Relaxed surfaces of AlInCd4Se18Mg12Tl2 (P1)

Miller indices refer to the conventional cell with roughly a = 7.3 Å, b = 8.4 Å, c = 34.1 Å, alpha = 90.0°, beta = 90.0°, gamma = 90.0°. A slab's termination, or an adsorbate's site, needn't be the most stable one. Unless it was free, the lattice is the bulk crystal's, which may come from another functional.

A (001) slab (2 Al, 8 Cd, 2 In, 24 Mg, 36 Se and 4 Tl atoms), relaxed in r2SCAN with the first 56 atoms held:
76
Lattice="7.2641 0 0 -0.0002 8.3861 0 0 0 48.5069" pbc="T T F"
Se 4.168 0.007 13.042
Se 0.652 2.097 13.093
Se 4.164 4.18 13.052
Se 0.663 6.284 13.074
Cd 5.446 2.091 14.018
Mg 1.799 4.192 14.015
Cd 5.446 6.288 13.959
Mg 1.8 8.382 13.996
Se 1.808 4.198 16.597
Se 5.445 6.29 16.601
Se 1.814 8.378 16.57
Se 5.434 2.088 16.667
Mg 4.233 4.21 17.446
Mg 0.612 2.084 17.455
Mg 0.591 6.298 17.457
Mg 4.221 8.361 17.464
Se 0.66 2.034 20.019
Se 4.319 4.292 20.04
Se 0.464 6.349 20.036
Se 4.261 8.265 20.053
Al 5.467 6.304 20.981
Cd 1.762 4.228 21.084
In 5.534 2.055 21.245
Cd 1.797 8.354 21.479
Cd 5.432 6.309 23.599
In 1.902 4.222 23.834
Cd 5.394 2.049 23.996
Al 1.834 8.36 24.097
Se 0.687 1.985 25.038
Se 0.629 6.398 25.025
Se 4.095 8.314 25.04
Se 4.292 4.244 25.059
Mg 0.601 2.067 27.634
Mg 4.243 4.192 27.624
Mg 0.589 6.302 27.616
Mg 4.223 8.365 27.621
Se 1.802 4.189 28.411
Se 5.439 2.079 28.48
Se 5.446 6.286 28.507
Se 1.813 8.373 28.475
Mg 5.431 2.084 31.064
Cd 1.812 4.186 31.061
Mg 5.433 6.282 31.082
Cd 1.814 8.375 31.119
Se 0.532 2.097 32.027
Se 4.283 4.18 31.985
Se 0.535 6.271 32.038
Se 4.295 8.379 32.006
Mg 0.592 2.091 34.597
Mg 4.236 4.182 34.566
Mg 0.594 6.277 34.605
Mg 4.24 8.378 34.582
Se 5.436 2.091 35.448
Se 1.82 4.182 35.433
Se 5.434 6.276 35.446
Se 1.815 8.379 35.428
Tl 2.977 1.977 7.577
Tl 6.608 4.317 7.582
Se 5.408 2.133 9.537
Se 1.764 4.15 9.527
Se 1.83 0.034 9.551
Se 5.478 6.254 9.581
Mg 0.583 2.06 10.532
Mg 4.207 4.222 10.507
Mg 0.621 6.32 10.488
Mg 4.235 8.354 10.465
Mg 1.831 0.028 37.98
Mg 5.427 2.122 38.028
Mg 1.806 4.15 38.016
Mg 5.453 6.242 37.995
Se 0.571 2.056 38.935
Se 4.2 4.214 38.957
Se 0.64 6.318 38.957
Se 4.269 8.339 38.975
Tl 6.7 0.11 40.918
Tl 3.047 6.163 40.927

A (001) slab (2 Al, 8 Cd, 2 In, 24 Mg, 36 Se and 4 Tl atoms), relaxed in r2SCAN with the first 52 atoms held:
76
Lattice="7.2641 0 0 -0.0002 8.3861 0 0 0 46.1694" pbc="T T F"
Cd 5.446 6.288 11.619
Cd 5.446 2.091 11.678
Mg 1.799 4.192 11.675
Mg 1.8 8.382 11.656
Se 1.814 8.378 14.231
Se 5.434 2.088 14.327
Se 1.808 4.198 14.257
Se 5.445 6.29 14.262
Mg 0.612 2.084 15.115
Mg 4.233 4.21 15.107
Mg 0.591 6.298 15.118
Mg 4.221 8.361 15.124
Se 0.66 2.034 17.679
Se 4.319 4.292 17.7
Se 0.464 6.349 17.697
Se 4.261 8.265 17.714
Al 5.467 6.304 18.642
Cd 1.762 4.228 18.745
In 5.534 2.055 18.906
Cd 1.797 8.354 19.14
Cd 5.432 6.309 21.26
In 1.902 4.222 21.495
Cd 5.394 2.049 21.656
Al 1.834 8.36 21.758
Se 0.687 1.985 22.699
Se 4.292 4.244 22.719
Se 0.629 6.398 22.686
Se 4.095 8.314 22.701
Mg 0.601 2.067 25.295
Mg 4.243 4.192 25.285
Mg 0.589 6.302 25.277
Mg 4.223 8.365 25.282
Se 5.439 2.079 26.141
Se 1.802 4.189 26.071
Se 1.813 8.373 26.136
Se 5.446 6.286 26.168
Mg 5.431 2.084 28.724
Cd 1.812 4.186 28.722
Mg 5.433 6.282 28.743
Cd 1.814 8.375 28.779
Se 4.283 4.18 29.646
Se 0.532 2.097 29.688
Se 0.535 6.271 29.699
Se 4.295 8.379 29.666
Mg 4.236 4.182 32.227
Mg 4.24 8.378 32.243
Mg 0.592 2.091 32.257
Mg 0.594 6.277 32.266
Se 5.436 2.091 33.108
Se 1.82 4.182 33.093
Se 5.434 6.276 33.106
Se 1.815 8.379 33.088
Se 6.199 2.205 7.141
Se 2.438 4.189 7.236
Se 6.19 6.176 7.156
Mg 5.264 0 7.498
Mg 4.822 4.184 8.006
Mg 1.156 2.324 8.267
Mg 1.162 6.063 8.255
Se 2.814 0.005 8.399
Se 4.071 0.003 10.491
Se 4.203 4.177 10.696
Se 0.66 2.089 10.845
Se 0.671 6.29 10.827
Mg 5.427 6.278 35.644
Mg 5.409 2.089 35.707
Mg 1.83 4.203 35.659
Mg 1.827 8.358 35.655
Se 0.615 2.087 36.407
Se 0.58 6.281 36.606
Se 4.231 4.215 36.671
Se 4.231 8.345 36.662
Tl 3.288 6.285 38.837
Tl 6.363 4.657 38.973
Tl 6.363 7.908 38.97
Tl 1.081 2.088 39.298
